Relaxed surfaces of GaSi3NC3 (Amm2)

Miller indices refer to the conventional cell with roughly a = 3.1 Å, b = 6.2 Å, c = 8.8 Å. A slab's termination, or an adsorbate's site, needn't be the most stable one. Unless it was free, the lattice is the bulk crystal's, which may come from another functional.

A (011) slab (9 C, 3 Ga, 3 N and 9 Si atoms), relaxed in r2SCAN with the first 8 atoms held:
24
Lattice="3.0968 0 0 0 5.3675 0 0 0 27.3024" pbc="T T F"
N 1.548 0.744 12.03
C 0 3.609 12.072
Ga 0 1.759 12.747
Si 1.548 4.425 12.713
C 1.548 4.428 14.634
C 0 1.739 14.717
Si 1.548 2.617 15.272
Si 0 5.332 15.273
N 1.548 3.25 6.844
Ga 0 4.305 7.044
C 0 0.709 7.944
Si 1.548 1.854 7.877
C 0 0.015 9.524
C 1.548 2.547 9.654
Si 0 3.502 10.165
Si 1.548 0.803 10.281
C 0 0.037 17.114
N 1.548 2.544 17.087
Si 1.548 0.855 17.762
Ga 0 3.562 17.836
C 1.548 0.895 19.645
C 0 3.519 19.937
Si 1.548 4.471 19.999
Si 0 1.694 20.536

A (010) slab (12 C, 4 Ga, 4 N and 12 Si atoms), relaxed in r2SCAN:
32
Lattice="3.0968 0 0 0 8.7665 0 0 0 26.4731" pbc="T T F"
C 0 5.586 6.924
Si 1.548 6.302 7.24
Ga 0 4.187 8.379
N 1.548 3.146 8.639
C 1.548 7.676 8.591
Si 0 8.597 8.881
C 0 1.154 10.052
Si 1.548 2.23 10.056
C 0 5.468 10.179
Si 1.548 6.435 10.22
C 1.548 3.249 11.703
Si 0 4.348 11.668
N 1.548 7.507 11.69
Ga 0 8.74 11.71
Si 1.548 2.147 13.235
C 0 5.491 13.166
Si 1.548 6.53 13.238
C 0 1.107 13.307
N 1.548 3.124 14.783
Ga 0 4.356 14.764
C 1.548 7.632 14.77
Si 0 8.732 14.805
C 0 1.084 16.294
Si 1.548 2.051 16.253
C 0 5.537 16.421
Si 1.548 6.614 16.417
Si 0 4.214 17.593
N 1.548 7.529 17.834
C 1.548 3.293 17.882
Ga 0 8.571 18.094
Si 1.548 1.919 19.233
C 0 1.203 19.549

A (124) slab (21 C, 7 Ga, 7 N and 21 Si atoms), relaxed in r2SCAN with the first 24 atoms held:
56
Lattice="6.1968 0 0 -0.0023 8.7607 0 0 0 23.3925" pbc="T T F"
Si 4.689 2.202 10.14
N 3.229 3.285 10.068
Ga 1.576 2.19 10.172
C 6.17 3.335 10.155
Si 1.58 6.57 10.167
Si 4.706 6.558 10.157
C 0.043 7.615 10.226
C 3.137 7.665 10.159
N 4.777 5.475 11.618
Si 3.13 -0.001 11.716
C 4.687 1.094 11.708
Si 0.04 4.392 11.689
Ga 3.124 4.38 11.722
C 1.521 5.525 11.704
Si 0.057 8.747 11.707
C 1.593 1.044 11.775
Si 1.588 6.582 13.238
N 0.127 7.664 13.167
Si 1.606 2.177 13.256
Si 4.678 2.189 13.266
C 3.14 3.234 13.324
C 0.038 3.284 13.257
Ga 4.671 6.569 13.271
C 3.068 7.714 13.253
N 0.134 7.518 6.987
C 3.057 7.729 6.996
C 0.056 3.197 7.131
C 3.141 3.271 7.096
Ga 4.659 6.714 7.184
Si 1.619 2.401 7.333
Si 4.677 2.405 7.318
Si 1.604 6.782 7.289
N 1.679 1.056 8.473
Ga 0.021 8.728 8.549
Si 3.134 8.739 8.507
C 4.612 1.101 8.582
Si 0.03 4.378 8.582
Si 3.167 4.386 8.563
C 1.597 5.44 8.606
C 4.695 5.412 8.664
N 1.678 1.085 14.727
Si 3.121 0.007 14.817
C 4.614 1.112 14.826
Si 3.137 4.361 14.831
C 1.58 5.429 14.822
Ga 0.039 0.006 14.92
Si 0.027 4.348 14.896
C 4.679 5.38 14.918
Si 4.679 2.429 16.091
Si 1.575 6.763 16.117
Si 4.675 6.773 16.122
Ga 1.578 2.347 16.234
N 3.207 3.271 16.249
C 3.115 7.653 16.279
C 6.166 3.287 16.425
C 0.038 7.537 16.469

A (100) slab (12 C, 4 Ga, 4 N and 12 Si atoms), relaxed in r2SCAN with the first 16 atoms held:
32
Lattice="5.3675 0 0 -1.7915 5.0597 0 0 0 24.7788" pbc="T T F"
Si 2.634 0.057 10.067
N 4.32 0.741 10.067
Si 4.401 2.558 10.067
C 0.845 3.196 10.067
Ga 5.335 0.023 11.615
C 1.818 0.699 11.615
Si 1.749 2.557 11.615
C 3.524 3.113 11.615
Si 2.634 0.057 13.164
N 4.32 0.741 13.164
Si 4.401 2.558 13.164
C 0.845 3.196 13.164
Ga 5.335 0.023 14.712
C 1.818 0.699 14.712
Si 1.749 2.557 14.712
C 3.524 3.113 14.712
N 4.277 0.771 6.935
C 0.808 3.223 6.966
Si -0.783 2.437 7.207
Si 1.018 4.984 7.207
Ga 5.344 0.017 8.487
C 1.796 0.722 8.496
Si 1.728 2.572 8.474
C 3.495 3.125 8.496
Si 2.634 0.069 16.319
N 4.308 0.749 16.277
Si 4.39 2.554 16.319
C 0.811 3.22 16.267
Si 1.905 2.447 17.55
Ga -1.704 4.998 17.703
C 1.786 0.722 17.786
C 3.491 3.135 17.786
